Relaxed structures from a DFT study of SiH4 adsorbed on bare θ-TaN(0001), ending in Ta

They can include metastable forms and reference structures, such as a clean host or a free molecule. Learned potentials proposed many of the starting structures, and made any amorphous part.

A slab (H4N36SiTa48), relaxed in r2SCAN+rVV10 with the first 36 atoms held:
89
Lattice="10.1499 0 0 -5.0749 8.79 0 0 0 26" pbc="T T F"
Ta 0 0 5
Ta 5.075 0 5
Ta 2.537 1.465 5
Ta 7.612 1.465 5
Ta 0 2.93 5
Ta 5.075 2.93 5
Ta -2.537 4.395 5
Ta 2.537 4.395 5
Ta 0 5.86 5
Ta 5.075 5.86 5
Ta -2.537 7.325 5
Ta 2.537 7.325 5
N 3.383 0 6.44
N 8.458 0 6.44
N 0.846 1.465 6.44
N 5.921 1.465 6.44
N -1.692 2.93 6.44
N 3.383 2.93 6.44
N 0.846 4.395 6.44
N 5.921 4.395 6.44
N -1.692 5.86 6.44
N 3.383 5.86 6.44
N -4.229 7.325 6.44
N 0.846 7.325 6.44
Ta 0 0 7.88
Ta 5.075 0 7.88
Ta 2.537 1.465 7.88
Ta 7.612 1.465 7.88
Ta 0 2.93 7.88
Ta 5.075 2.93 7.88
Ta -2.537 4.395 7.88
Ta 2.537 4.395 7.88
Ta 0 5.86 7.88
Ta 5.075 5.86 7.88
Ta -2.537 7.325 7.88
Ta 2.537 7.325 7.88
N 3.382 0.001 9.322
N 8.456 0 9.322
N 0.844 1.466 9.322
N 5.921 1.464 9.322
N 3.384 2.929 9.321
N 8.457 2.929 9.328
N 0.844 4.393 9.324
N 5.922 4.394 9.322
N -1.693 5.857 9.322
N 3.383 5.859 9.322
N 0.844 7.322 9.321
N 5.919 7.326 9.321
Ta 10.146 0.002 10.766
Ta 2.538 1.466 10.766
Ta 7.61 1.466 10.773
Ta -0.003 2.93 10.78
Ta 5.08 2.929 10.767
Ta 2.538 4.394 10.765
Ta 7.611 4.392 10.774
Ta -0.003 5.857 10.767
Ta 5.077 5.863 10.767
Ta -2.54 7.324 10.765
Ta 2.535 7.325 10.765
Ta -0.001 8.787 10.766
N 0.853 1.447 12.178
N 5.906 1.458 12.181
N 3.395 2.927 12.176
N 8.451 2.929 12.214
N 0.856 4.406 12.182
N 5.91 4.397 12.181
N -1.693 5.868 12.179
N 3.388 5.865 12.176
N -4.234 7.335 12.184
N 0.84 7.317 12.182
N -1.695 8.786 12.177
N 3.384 8.78 12.177
Ta 0 0.016 13.643
Ta 2.545 1.453 13.648
Ta 0.013 2.918 13.647
Ta 5.046 2.936 13.641
Ta 2.573 4.399 13.634
Ta -0.015 5.872 13.638
Ta 5.061 5.88 13.649
Ta -2.534 7.336 13.642
Ta 2.539 7.313 13.645
Ta -0.012 8.755 13.647
Ta 7.58 1.405 13.684
Ta 7.574 4.443 13.69
H 0.879 4.383 14.728
H 7.372 1.565 15.581
Si 8.364 2.904 15.597
H 7.418 4.284 15.585
H -1.527 2.913 17.055

A slab (H4N36SiTa48), relaxed in rev-vdW-DF2 with the first 36 atoms held:
89
Lattice="10.1844 0 0 -5.0922 8.8199 0 0 0 26.0884" pbc="T T F"
Ta 0 0 5.017
Ta 5.092 0 5.017
Ta 2.546 1.47 5.017
Ta 7.638 1.47 5.017
Ta 0 2.94 5.017
Ta 5.092 2.94 5.017
Ta -2.546 4.41 5.017
Ta 2.546 4.41 5.017
Ta 0 5.88 5.017
Ta 5.092 5.88 5.017
Ta -2.546 7.35 5.017
Ta 2.546 7.35 5.017
N 3.394 0 6.462
N 8.487 0 6.462
N 0.849 1.47 6.462
N 5.941 1.47 6.462
N -1.698 2.94 6.462
N 3.395 2.94 6.462
N 0.849 4.41 6.462
N 5.941 4.41 6.462
N -1.698 5.88 6.462
N 3.394 5.88 6.462
N -4.243 7.35 6.462
N 0.849 7.35 6.462
Ta 0 0 7.907
Ta 5.092 0 7.907
Ta 2.546 1.47 7.907
Ta 7.638 1.47 7.907
Ta 0 2.94 7.907
Ta 5.092 2.94 7.907
Ta -2.546 4.41 7.907
Ta 2.546 4.41 7.907
Ta 0 5.88 7.907
Ta 5.092 5.88 7.907
Ta -2.546 7.35 7.907
Ta 2.546 7.35 7.907
N 8.487 0 9.353
N 0.849 1.469 9.353
N 5.94 1.471 9.354
N -1.698 2.94 9.352
N 3.395 2.94 9.354
N 0.848 4.41 9.353
N 5.941 4.41 9.355
N -1.699 5.879 9.355
N 3.396 5.879 9.352
N -4.243 7.348 9.354
N 0.847 7.349 9.353
N -1.698 8.818 9.353
Ta 2.545 1.468 10.803
Ta 7.637 1.471 10.803
Ta 0.001 2.941 10.801
Ta 5.094 2.943 10.81
Ta 2.548 4.409 10.803
Ta 7.637 4.41 10.806
Ta -0.003 5.88 10.807
Ta 5.093 5.879 10.806
Ta -2.547 7.348 10.805
Ta 2.547 7.351 10.801
Ta -5.09 8.817 10.807
Ta -0.001 8.818 10.803
N 3.4 0.008 12.221
N 8.482 0.005 12.217
N 0.845 1.474 12.218
N 5.937 1.463 12.22
N -1.689 2.925 12.218
N 3.39 2.934 12.22
N 0.856 4.408 12.218
N 5.942 4.411 12.239
N -1.7 5.879 12.238
N 3.378 5.879 12.218
N -4.243 7.347 12.238
N 0.854 7.349 12.218
Ta 5.099 0.005 13.687
Ta 10.159 0.03 13.692
Ta 2.547 1.479 13.687
Ta 7.641 1.459 13.691
Ta 0.007 2.93 13.686
Ta 5.073 2.907 13.702
Ta -2.518 4.371 13.707
Ta 2.535 4.407 13.691
Ta 0.039 5.873 13.692
Ta 5.045 5.885 13.707
Ta -2.534 7.37 13.709
Ta 2.535 7.351 13.686
H 7.417 4.319 15.589
H 5.122 5.631 15.587
Si -3.379 5.911 15.647
H -2.508 7.402 15.593
H -3.369 5.935 17.137

A slab (H4N36SiTa48), relaxed in vdW-DF2 with the first 36 atoms held:
89
Lattice="10.427 0 0 -5.2135 9.03 0 0 0 26.7098" pbc="T T F"
Ta 0 0 5.136
Ta 5.214 0 5.136
Ta 2.606 1.505 5.136
Ta 7.82 1.505 5.136
Ta 0 3.01 5.136
Ta 5.214 3.01 5.136
Ta -2.606 4.515 5.136
Ta 2.606 4.515 5.136
Ta 0 6.02 5.136
Ta 5.213 6.02 5.136
Ta -2.606 7.525 5.136
Ta 2.606 7.525 5.136
N 3.475 0 6.616
N 8.689 0 6.616
N 0.869 1.505 6.616
N 6.083 1.505 6.616
N -1.738 3.01 6.616
N 3.475 3.01 6.616
N 0.869 4.515 6.616
N 6.083 4.515 6.616
N -1.738 6.02 6.616
N 3.475 6.02 6.616
N -4.345 7.525 6.616
N 0.869 7.525 6.616
Ta 0 0 8.095
Ta 5.214 0 8.095
Ta 2.606 1.505 8.095
Ta 7.82 1.505 8.095
Ta 0 3.01 8.095
Ta 5.214 3.01 8.095
Ta -2.606 4.515 8.095
Ta 2.606 4.515 8.095
Ta 0 6.02 8.095
Ta 5.213 6.02 8.095
Ta -2.606 7.525 8.095
Ta 2.606 7.525 8.095
N 8.689 -0.001 9.574
N 0.868 1.504 9.574
N 6.082 1.505 9.575
N -1.739 3.011 9.575
N 3.476 3.01 9.575
N 0.868 4.515 9.575
N 6.083 4.515 9.578
N -1.74 6.019 9.577
N 3.477 6.019 9.574
N -4.344 7.523 9.576
N 0.868 7.524 9.574
N -1.739 9.027 9.574
Ta 2.605 1.502 11.059
Ta 7.818 1.506 11.06
Ta 0 3.012 11.06
Ta 5.215 3.013 11.067
Ta 2.61 4.514 11.059
Ta 7.818 4.517 11.069
Ta -0.005 6.02 11.066
Ta 5.217 6.019 11.066
Ta -2.609 7.521 11.066
Ta 2.609 7.526 11.059
Ta -5.212 9.027 11.064
Ta -0.002 9.027 11.06
N 3.479 0.002 12.504
N 8.686 0.005 12.498
N 0.863 1.509 12.498
N 6.076 1.496 12.499
N 3.471 3.003 12.499
N 8.692 3.002 12.505
N 0.877 4.515 12.498
N 6.085 4.516 12.526
N -1.742 6.017 12.525
N 3.467 6.018 12.502
N 0.876 7.524 12.499
N 6.085 7.518 12.528
Ta 5.221 0.007 14.017
Ta 10.4 0.038 14.019
Ta 2.608 1.516 14.014
Ta 7.825 1.493 14.02
Ta 0.005 2.999 14.019
Ta 5.196 2.964 14.026
Ta 2.594 4.511 14.018
Ta 0.046 6.008 14.022
Ta 2.596 7.525 14.014
Ta -2.571 4.46 14.065
Ta 5.168 6.022 14.053
Ta -2.589 7.559 14.054
H 5.246 5.697 15.926
H -2.376 7.359 15.935
H 7.713 4.668 15.996
Si 6.899 6.108 16.027
H 6.842 6.197 17.503

A slab (H4N36SiTa48), relaxed in RPBE with the first 36 atoms held:
89
Lattice="10.2676 0 0 -5.1338 8.892 0 0 0 26.3016" pbc="T T F"
Ta 0 0 5.058
Ta 5.134 0 5.058
Ta 2.566 1.482 5.058
Ta 7.7 1.482 5.058
Ta 0 2.964 5.058
Ta 5.134 2.964 5.058
Ta -2.566 4.446 5.058
Ta 2.566 4.446 5.058
Ta 0 5.928 5.058
Ta 5.134 5.928 5.058
Ta -2.566 7.41 5.058
Ta 2.566 7.41 5.058
N 3.422 0 6.515
N 8.556 0 6.515
N 0.856 1.482 6.515
N 5.99 1.482 6.515
N -1.712 2.964 6.515
N 3.422 2.964 6.515
N 0.856 4.446 6.515
N 5.99 4.446 6.515
N -1.712 5.928 6.515
N 3.422 5.928 6.515
N -4.278 7.41 6.515
N 0.856 7.41 6.515
Ta 0 0 7.971
Ta 5.134 0 7.971
Ta 2.566 1.482 7.971
Ta 7.7 1.482 7.971
Ta 0 2.964 7.971
Ta 5.134 2.964 7.971
Ta -2.566 4.446 7.971
Ta 2.566 4.446 7.971
Ta 0 5.928 7.971
Ta 5.134 5.928 7.971
Ta -2.566 7.41 7.971
Ta 2.566 7.41 7.971
N 8.556 -0.001 9.429
N 0.855 1.48 9.429
N 5.988 1.482 9.43
N 3.423 2.963 9.43
N 8.555 2.964 9.428
N 0.855 4.446 9.429
N 5.989 4.446 9.431
N -1.713 5.927 9.431
N 3.423 5.927 9.428
N -4.278 7.408 9.43
N 0.854 7.409 9.429
N -1.713 8.89 9.429
Ta 2.566 1.48 10.891
Ta 7.699 1.483 10.891
Ta 0 2.966 10.889
Ta 5.135 2.967 10.898
Ta 2.569 4.445 10.891
Ta 7.699 4.446 10.895
Ta -0.004 5.928 10.895
Ta 5.135 5.927 10.895
Ta -2.568 7.408 10.894
Ta 2.568 7.411 10.889
Ta -5.132 8.889 10.895
Ta -0.002 8.89 10.891
N 3.427 0.008 12.319
N 8.552 0.006 12.315
N 0.851 1.486 12.316
N 5.985 1.474 12.318
N 8.564 2.949 12.316
N 3.418 2.956 12.318
N 0.863 4.445 12.315
N 5.989 4.446 12.337
N -1.714 5.927 12.336
N 3.405 5.927 12.316
N 0.861 7.408 12.316
N 5.989 7.407 12.335
Ta 5.14 0.006 13.798
Ta 10.24 0.033 13.802
Ta 2.569 1.491 13.798
Ta 7.705 1.472 13.801
Ta 5.112 2.926 13.812
Ta 0.006 2.955 13.796
Ta -2.54 4.407 13.821
Ta 2.557 4.445 13.801
Ta 0.042 5.921 13.802
Ta 5.087 5.932 13.821
Ta -2.556 7.43 13.821
Ta 2.556 7.41 13.796
H 7.5 4.366 15.713
H 5.161 5.7 15.711
H -2.53 7.458 15.713
Si -3.409 5.958 15.761
H -3.399 5.981 17.255

A slab (H4N36SiTa48), relaxed in rev-vdW-DF2 with the first 36 atoms held:
89
Lattice="10.1844 0 0 -5.0922 8.8199 0 0 0 26.0884" pbc="T T F"
Ta 0 0 5.017
Ta 5.092 0 5.017
Ta 2.546 1.47 5.017
Ta 7.638 1.47 5.017
Ta 0 2.94 5.017
Ta 5.092 2.94 5.017
Ta -2.546 4.41 5.017
Ta 2.546 4.41 5.017
Ta 0 5.88 5.017
Ta 5.092 5.88 5.017
Ta -2.546 7.35 5.017
Ta 2.546 7.35 5.017
N 3.394 0 6.462
N 8.487 0 6.462
N 0.849 1.47 6.462
N 5.941 1.47 6.462
N -1.698 2.94 6.462
N 3.395 2.94 6.462
N 0.849 4.41 6.462
N 5.941 4.41 6.462
N -1.698 5.88 6.462
N 3.394 5.88 6.462
N -4.243 7.35 6.462
N 0.849 7.35 6.462
Ta 0 0 7.907
Ta 5.092 0 7.907
Ta 2.546 1.47 7.907
Ta 7.638 1.47 7.907
Ta 0 2.94 7.907
Ta 5.092 2.94 7.907
Ta -2.546 4.41 7.907
Ta 2.546 4.41 7.907
Ta 0 5.88 7.907
Ta 5.092 5.88 7.907
Ta -2.546 7.35 7.907
Ta 2.546 7.35 7.907
N 3.394 0 9.354
N 8.488 -0.001 9.354
N 0.849 1.469 9.354
N 5.94 1.472 9.354
N -1.697 2.94 9.352
N 3.394 2.94 9.358
N 0.85 4.41 9.354
N 5.94 4.408 9.353
N -1.698 5.88 9.354
N 3.393 5.878 9.353
N 5.94 7.348 9.354
N 0.848 7.351 9.352
Ta 5.091 0.003 10.802
Ta 2.546 1.471 10.812
Ta 7.638 1.472 10.803
Ta 0.003 2.94 10.802
Ta 5.09 2.941 10.809
Ta -2.545 4.407 10.803
Ta 2.548 4.409 10.809
Ta 0.002 5.88 10.803
Ta 5.091 5.877 10.803
Ta -2.547 7.349 10.803
Ta 2.543 7.35 10.802
Ta 5.092 8.818 10.803
N 8.479 0 12.221
N 0.828 1.469 12.216
N 5.944 1.465 12.219
N -1.691 2.938 12.222
N 0.843 4.411 12.219
N 5.945 4.414 12.22
N -1.693 5.873 12.221
N 3.396 5.886 12.22
N 5.935 7.341 12.222
N 0.844 7.355 12.222
N -1.688 8.801 12.216
N 3.396 2.942 12.254
Ta 10.176 0.001 13.69
Ta 2.531 1.443 13.679
Ta 7.655 1.46 13.689
Ta -0.009 2.942 13.683
Ta 5.148 2.934 13.728
Ta -2.528 4.416 13.685
Ta 2.513 4.455 13.728
Ta -0.017 5.89 13.689
Ta 5.093 5.881 13.68
Ta -2.542 7.344 13.691
Ta 2.542 7.369 13.685
Ta 0.007 8.814 13.683
H -3.402 8.807 14.758
Si 3.4 2.95 15.649
H 5.056 3.187 15.638
H 2.78 4.503 15.638
H 3.266 2.72 17.116

A slab (H4N36SiTa48), relaxed in vdW-DF2 with the first 36 atoms held:
89
Lattice="10.427 0 0 -5.2135 9.03 0 0 0 26.7098" pbc="T T F"
Ta 0 0 5.136
Ta 5.214 0 5.136
Ta 2.606 1.505 5.136
Ta 7.82 1.505 5.136
Ta 0 3.01 5.136
Ta 5.214 3.01 5.136
Ta -2.606 4.515 5.136
Ta 2.606 4.515 5.136
Ta 0 6.02 5.136
Ta 5.213 6.02 5.136
Ta -2.606 7.525 5.136
Ta 2.606 7.525 5.136
N 3.475 0 6.616
N 8.689 0 6.616
N 0.869 1.505 6.616
N 6.083 1.505 6.616
N -1.738 3.01 6.616
N 3.475 3.01 6.616
N 0.869 4.515 6.616
N 6.083 4.515 6.616
N -1.738 6.02 6.616
N 3.475 6.02 6.616
N -4.345 7.525 6.616
N 0.869 7.525 6.616
Ta 0 0 8.095
Ta 5.214 0 8.095
Ta 2.606 1.505 8.095
Ta 7.82 1.505 8.095
Ta 0 3.01 8.095
Ta 5.214 3.01 8.095
Ta -2.606 4.515 8.095
Ta 2.606 4.515 8.095
Ta 0 6.02 8.095
Ta 5.213 6.02 8.095
Ta -2.606 7.525 8.095
Ta 2.606 7.525 8.095
N 3.474 0 9.575
N 0.87 1.504 9.576
N 6.081 1.507 9.576
N -1.737 3.01 9.574
N 3.475 3.009 9.581
N 0.871 4.515 9.576
N 6.081 4.512 9.575
N -1.739 6.02 9.575
N 3.474 6.018 9.575
N 0.868 7.525 9.574
N 6.081 7.523 9.575
N 3.476 9.029 9.575
Ta 5.211 0.004 11.06
Ta 2.607 1.506 11.07
Ta 7.819 1.507 11.061
Ta 0.004 3.01 11.06
Ta 5.211 3.011 11.071
Ta -2.606 4.512 11.06
Ta 2.608 4.513 11.071
Ta 0.002 6.02 11.061
Ta 5.21 6.015 11.062
Ta -2.609 7.524 11.06
Ta 2.603 7.524 11.06
Ta 5.213 9.028 11.06
N 8.682 0 12.505
N 0.849 1.502 12.498
N 6.083 1.504 12.504
N -1.729 3.009 12.503
N 3.475 3.008 12.544
N 0.868 4.516 12.504
N 6.086 4.514 12.505
N -1.734 6.014 12.505
N 3.473 6.023 12.505
N 0.863 7.532 12.503
N 6.077 7.515 12.503
N -1.731 9.011 12.498
Ta 10.407 0.004 14.021
Ta 2.595 1.485 14.012
Ta 7.836 1.494 14.019
Ta -0.017 3.01 14.012
Ta -2.586 4.521 14.016
Ta -0.018 6.028 14.019
Ta 5.219 6.03 14.006
Ta -2.594 7.51 14.021
Ta 2.601 7.545 14.016
Ta 0.008 9.015 14.012
Ta 5.279 3.006 14.08
Ta 2.57 4.569 14.08
H -3.487 9.011 15.048
Si 3.457 2.977 16.021
H 5.085 3.214 16.016
H 2.846 4.505 16.016
H 3.311 2.721 17.473

A slab (H4N36SiTa48), relaxed in RPBE with the first 36 atoms held:
89
Lattice="10.2676 0 0 -5.1338 8.892 0 0 0 26.3016" pbc="T T F"
Ta 0 0 5.058
Ta 5.134 0 5.058
Ta 2.566 1.482 5.058
Ta 7.7 1.482 5.058
Ta 0 2.964 5.058
Ta 5.134 2.964 5.058
Ta -2.566 4.446 5.058
Ta 2.566 4.446 5.058
Ta 0 5.928 5.058
Ta 5.134 5.928 5.058
Ta -2.566 7.41 5.058
Ta 2.566 7.41 5.058
N 3.422 0 6.515
N 8.556 0 6.515
N 0.856 1.482 6.515
N 5.99 1.482 6.515
N -1.712 2.964 6.515
N 3.422 2.964 6.515
N 0.856 4.446 6.515
N 5.99 4.446 6.515
N -1.712 5.928 6.515
N 3.422 5.928 6.515
N -4.278 7.41 6.515
N 0.856 7.41 6.515
Ta 0 0 7.971
Ta 5.134 0 7.971
Ta 2.566 1.482 7.971
Ta 7.7 1.482 7.971
Ta 0 2.964 7.971
Ta 5.134 2.964 7.971
Ta -2.566 4.446 7.971
Ta 2.566 4.446 7.971
Ta 0 5.928 7.971
Ta 5.134 5.928 7.971
Ta -2.566 7.41 7.971
Ta 2.566 7.41 7.971
N 3.421 0 9.43
N 0.856 1.481 9.43
N 5.988 1.483 9.43
N -1.711 2.963 9.428
N 3.422 2.963 9.434
N 0.857 4.446 9.43
N 5.988 4.443 9.429
N -1.712 5.928 9.43
N 3.421 5.926 9.429
N 0.855 7.41 9.428
N 5.988 7.408 9.43
N 3.423 8.891 9.43
Ta 5.132 0.003 10.891
Ta 2.567 1.483 10.9
Ta 7.7 1.484 10.891
Ta 0.003 2.964 10.891
Ta 5.132 2.965 10.898
Ta -2.566 4.443 10.891
Ta 2.568 4.445 10.898
Ta 0.002 5.928 10.891
Ta 5.132 5.924 10.892
Ta -2.568 7.409 10.891
Ta 2.564 7.409 10.891
Ta 5.133 8.89 10.891
N 8.547 0 12.32
N 0.835 1.479 12.313
N 5.993 1.476 12.317
N -1.703 2.962 12.32
N 0.849 4.446 12.317
N 5.994 4.45 12.319
N -1.707 5.92 12.319
N 3.424 5.934 12.319
N 0.85 7.417 12.32
N 5.984 7.4 12.32
N -1.704 8.873 12.313
N 3.423 2.964 12.352
Ta 2.551 1.455 13.791
Ta 7.719 1.471 13.799
Ta -0.009 2.967 13.794
Ta 5.189 2.957 13.844
Ta -2.545 4.451 13.796
Ta 2.533 4.49 13.844
Ta -0.019 5.938 13.799
Ta 5.135 5.93 13.792
Ta -2.564 7.402 13.8
Ta 2.56 7.431 13.796
Ta 0.007 8.886 13.794
Ta 5.125 8.891 13.8
H -3.431 8.877 14.866
Si 3.438 2.988 15.768
H 5.106 3.207 15.763
H 2.777 4.535 15.765
H 3.307 2.757 17.238
